Trigonal MgCd2F6 from first principles

This crystal was built from MgZn2F6 (P-31m; itself a constructed crystal) by replacing Zn by Cd.

GPAW relaxed the cell in PBEsol, with GPAW's PBE PAW data sets, plane waves to 650 eV, Gaussian smearing of 0.1 eV. That geometry also served for the hybrid HSE06 (VASP). A copy was also relaxed with the machine-learned potential CHGNet 0.3.0 and r2SCAN (VASP).

Computing times, on virtual CPUs of a shared Intel Xeon server
Method | k-points | One run
PBEsol (GPAW) | 7×7×7 | 2.6 min on 2 CPUs
r2SCAN (VASP) | 7×7×7 | not given
mTASK (VASP) | 7×7×7 | not given
HSE06 (VASP) | 4×4×4 | not given
RPA@r2SCAN (VASP) | n/a | not given
HSE06+BSE (VASP) | 6×6×6 | not given
CHGNet 0.3.0 | n/a | under 1 s on 1 CPU
One run is the wall time to compute the 9-atom cell from scratch, at fixed geometry with those k-points, plus any analysis of its bands, orbitals and charges, which differs between methods. The time of a method with +BSE in its name includes its semilocal bands and screening, but not the run whose gap it borrows. The RPA's time for a cell covers about twenty starts of its program, on the primitive cell and several k-meshes, which count as one run.

Band gap (eV): PBEsol gives 3.52, HSE06 gives 5.80, r2SCAN gives 4.30
Formation energy (eV/atom): PBEsol gives −2.538, r2SCAN gives −2.862
Volume per atom (Å³): PBEsol gives 13.14, CHGNet 0.3.0 gives 13.84, r2SCAN gives 13.14
Bulk modulus (GPa): PBEsol gives 86, CHGNet 0.3.0 gives 80
Harmonic-mean electron mass (m_e): r2SCAN gives 0.496
Harmonic-mean hole mass (m_e): r2SCAN gives 1.87
Shear modulus (GPa): PBEsol gives 31, CHGNet 0.3.0 gives 21
Debye temperature from elasticity (K): PBEsol gives 348, CHGNet 0.3.0 gives 295

In PBEsol the gap is indirect; the valence edge is mainly F p and Cd d; the conduction edge is mainly Cd s and F s. Excitons were added by the Bethe-Salpeter equation (HSE06+BSE, in VASP), on r2SCAN bands moved rigidly to the gap of HSE06. In tests, such excitons' binding energies lay 10 to 90% above those of published calculations. The ions are held still. In a polar crystal their screening weakens the real binding, at times severalfold if it is well under 1 eV. The equation's k-mesh and limited bands can put its refractive index 5% off, or 10% near the absorption edge. HSE06's gap is often 1 to 3 eV too narrow in a wide-gap crystal, and about 1 eV in a thin film, which puts the excitons too low by as much, and an index up to 15% too high. In HSE06+BSE, the lowest direct exciton's binding energy is 1.45 eV, the lowest bright exciton's energy is 4.98 eV and the mean refractive index at 589 nm is 1.56. The binding energy counts from the smallest direct gap, and that exciton is dark or weak.

At 0 K, CHGNet 0.3.0 finds no imaginary vibration in a supercell of 72 atoms. The RPA's numerical error is about 5 meV per atom in a crystal with a clear gap and 15 in one without, or at times three times that, so it doesn't resolve smaller differences. In RPA@r2SCAN (VASP), at the PBEsol geometry and so with some strain energy, this crystal's formation energy from the elements is −2.764 eV/atom.

The crystal is trigonal, P-31m (No. 162), with a = 5.525 Å, c = 4.472 Å. Its sites are F 6k (0, 0.3094, 0.243); Mg 1a (0, 0, 0); Cd 2d (1/3, 2/3, 1/2). Mg has 6 F at 2.03 Å; Cd has 6 F at 2.23 Å.